Relaxed structures from a DFT study of an N dangling bond (backed by two Si) near the interface of Si3N4 on Si(001)

They can include metastable forms and reference structures, such as a clean host or a free molecule. Learned potentials proposed many of the starting structures, and made any amorphous part.

A reaction's end (H17N72Si163, net moment 1 μB), relaxed in HSE06:
252
Lattice="11.5491 0 0 0 11.5491 0 0.5542 0.4135 28.1478" pbc="T T T"
N 6.845 3.512 0.045
Si 6.537 8.927 0.038
N 11.394 4.99 0.094
N 6.531 10.615 0.125
H 0.071 5.966 0.233
N 4.025 3.932 0.466
N 4.141 0.217 0.575
Si 9.691 0.444 0.799
Si 9.918 4.531 0.982
Si 9.702 8.456 0.972
Si 2.469 3.455 1.14
Si 5.623 3.792 1.22
Si 2.535 11.516 1.241
Si 2.81 7.722 1.357
Si 5.629 11.402 1.412
Si 5.201 7.825 1.567
Si 9.958 2.355 2.222
Si 2.121 5.657 2.352
Si 9.771 6.375 2.372
Si 5.881 5.8 2.517
Si 9.627 10.198 2.485
Si 5.979 1.91 2.58
Si 2.165 9.642 2.593
Si 2.261 1.806 2.707
Si 5.713 9.676 2.938
Si 8.028 2.164 3.726
Si 0.185 6.059 3.708
Si 0.197 2.154 3.793
Si 7.875 6.052 3.774
Si 0.099 9.89 3.775
Si 3.964 5.776 3.894
Si 7.825 9.856 3.958
Si 4.14 1.937 4.062
Si 3.841 9.746 4.233
Si 0.189 4.117 5.117
Si 7.935 4.085 5.12
Si 0.175 7.934 5.148
Si 0.17 0.234 5.2
Si 7.899 0.28 5.23
Si 7.862 7.894 5.242
Si 4.053 3.936 5.31
Si 3.957 7.708 5.324
Si 4.01 0.135 5.504
Si 9.836 4.073 6.521
Si 9.817 0.197 6.606
Si 2.073 4.048 6.574
Si 6.03 4.047 6.566
Si 2.033 7.862 6.623
Si 5.942 7.858 6.601
Si 9.819 7.875 6.558
Si 2.019 0.221 6.697
Si 6.023 0.206 6.689
Si 9.827 2.169 7.923
Si 9.83 5.966 7.94
Si 2.055 2.172 7.997
Si 5.994 2.167 7.987
Si 2.076 5.951 7.974
Si 5.988 5.954 7.96
Si 2.083 9.788 7.981
Si 5.991 9.778 7.976
Si 9.822 9.788 7.954
Si 4.029 2.18 9.305
Si 7.928 2.176 9.324
Si 4.041 5.987 9.297
Si 7.907 5.975 9.315
Si 11.729 5.958 9.344
Si 4.042 9.807 9.307
Si 7.904 9.769 9.344
Si 11.702 2.178 9.357
Si 0.183 9.773 9.356
Si 4.046 0.213 10.609
Si 7.919 0.213 10.612
Si 11.739 0.205 10.632
Si 4.042 4.098 10.689
Si 7.905 4.096 10.718
Si 7.901 7.85 10.738
Si 11.75 7.848 10.749
Si 4.053 7.889 10.703
Si 11.741 4.089 10.75
Si 5.984 0.251 11.939
Si 2.128 0.242 11.963
Si 9.826 11.713 11.979
Si 2.15 4.127 12.088
Si 5.956 4.101 12.066
Si 9.819 4.11 12.095
Si 9.821 7.826 12.112
Si 2.151 7.876 12.111
Si 5.962 7.875 12.108
Si 9.841 2.104 13.277
Si 2.198 2.155 13.34
Si 2.103 9.891 13.333
Si 6.048 9.912 13.308
Si 5.949 2.139 13.351
Si 9.825 9.8 13.364
Si 5.91 5.957 13.55
Si 2.176 5.985 13.586
Si 9.826 5.962 13.592
Si 7.926 2.023 14.594
Si 11.782 2.126 14.571
Si 4.091 10.04 14.554
Si 7.934 9.825 14.744
Si 11.734 9.837 14.72
Si 4.069 2.219 14.796
Si 7.83 5.901 14.912
Si 11.799 6.003 14.964
Si 4.058 5.968 15.101
Si 11.759 0.272 15.965
Si 4.131 8.256 15.977
Si 4.121 0.28 16.102
Si 7.869 3.804 16.069
Si 11.777 3.897 16.086
Si 8.061 11.774 16.085
Si 7.789 7.913 16.153
Si 11.836 8.033 16.254
Si 4.037 3.863 16.55
Si 9.827 3.331 17.237
Si 2.101 0.269 17.347
H 9.608 9.818 17.312
Si 10.037 0.94 17.437
Si 9.738 8.305 17.355
Si 2.35 8.704 17.39
Si 6.125 11.718 17.388
Si 5.915 8.556 17.471
Si 6.185 3.245 17.651
Si 1.883 3.379 17.711
N 6.095 10.153 18.19
N 2.047 10.28 18.235
N 6.271 1.58 18.45
N 1.809 1.708 18.39
N 2.781 7.442 18.528
N 5.656 7.39 18.734
H 6.385 6.687 18.807
N 9.782 4.091 18.852
H 11.613 7.191 18.879
H 6.798 10.095 18.933
N 6.648 4.351 18.962
N 1.337 4.492 18.993
N 10.79 0.817 19.141
N 4.017 5.111 19.441
Si 4.184 6.842 19.403
Si 9.917 10.956 19.377
Si 1.377 7.359 19.533
N 11.098 9.723 19.576
Si 8.222 4.06 19.686
Si 9.784 8.579 19.696
Si 0.779 1.354 19.784
Si 11.3 4.209 19.758
Si 1.205 10.149 19.776
Si 6.401 1.689 20.207
Si 5.364 4.298 20.196
N 8.737 10 20.201
Si 2.469 4.924 20.269
N 1.709 8.764 20.523
N 7.807 2.603 20.599
N 11.886 2.775 20.561
N 5.091 2.7 20.699
N 1.74 6.361 20.82
H 3.962 10.246 20.847
N 1.451 11.57 20.766
N 8.396 4.987 21.135
N 9.23 7.671 21.058
H 6.061 8.594 21.128
N 4.164 7.169 21.185
N 10.953 4.974 21.297
N 5.971 0.552 21.494
Si 2.595 7.741 21.525
H 6.535 5.74 21.64
N 5.767 5.085 21.678
Si 9.6 6.067 21.741
Si 8.298 9.143 21.664
N 3.071 4.375 21.806
N 6.571 9.2 21.766
N 3.936 10.417 21.852
Si 11.203 3.345 21.997
Si 8.305 3.505 21.998
Si 4.867 1.78 22.144
Si 4.275 5.696 22.209
Si 2.587 11.492 22.185
N 3.149 1.571 22.327
Si 5.655 10.572 22.286
N 9.755 2.638 22.384
H 11.557 8.74 22.505
Si 2.487 3.096 22.813
H 11.003 11.476 22.827
N 11.284 7.93 23.047
N 2.394 8.077 23.109
N 0.805 2.985 23.172
N 8.932 9.479 23.273
N 9.303 6.354 23.467
N 8.007 3.751 23.713
N 5.413 2.008 23.809
N 2.047 10.839 23.765
N 10.853 11.476 23.83
N 8.196 0.896 23.89
Si 9.099 2.353 23.923
N 4.205 5.931 23.915
Si 1.096 7.412 23.926
Si 9.807 8.031 23.857
N 6.011 10.808 24
N 1.356 5.773 24.087
Si 9.194 11.032 24.205
H 4.382 7.909 24.272
Si 2.635 9.257 24.298
Si 6.557 0.857 24.45
N 3.053 3.503 24.362
H 0.588 5.252 24.493
Si 8.386 5.262 24.501
Si 2.816 5.18 24.741
N 4.263 8.825 24.692
Si 11.989 2.728 24.814
Si 0.773 11.527 24.774
N 7.038 6.245 24.896
Si 5.478 5.612 25.015
N 10.287 2.48 25.072
Si 4.438 2.766 25.061
N 1.38 8.434 25.308
Si 5.532 9.753 25.289
N 1.283 1.467 25.527
N 10.088 8.373 25.572
N 5.205 4.112 25.782
N 11.945 4.066 25.88
N 8.789 10.802 25.879
N 9.103 4.827 26.033
N 6.555 0.982 26.192
N 11.885 10.702 26.152
N 3.907 1.701 26.308
Si 10.314 3.682 26.258
N 6.967 8.807 26.287
Si 11.647 9.028 26.261
Si 6.761 7.039 26.444
Si 8.803 9.191 26.37
N 2.801 5.318 26.481
N 4.741 10.552 26.54
N 5.181 6.491 26.56
Si 2.291 1.696 26.938
Si 5.021 0.61 27.005
H 4.018 10.015 26.996
Si 7.98 11.913 27.04
Si 1.407 4.549 27.148
Si 4.424 5.039 27.065
H 10.305 3.221 27.648
Si 8.573 5.052 27.691
N 7.783 6.554 27.69
Si 11.98 11.064 27.829
N 9.011 1.308 27.905
N 2.054 3.164 27.933
N 11.583 9.242 28.027
N 2.018 11.873 28.005
H 7.734 2.957 28.139
H 8.363 7.289 28.082
H 2.986 8.324 28.076
N 8.82 8.973 28.077
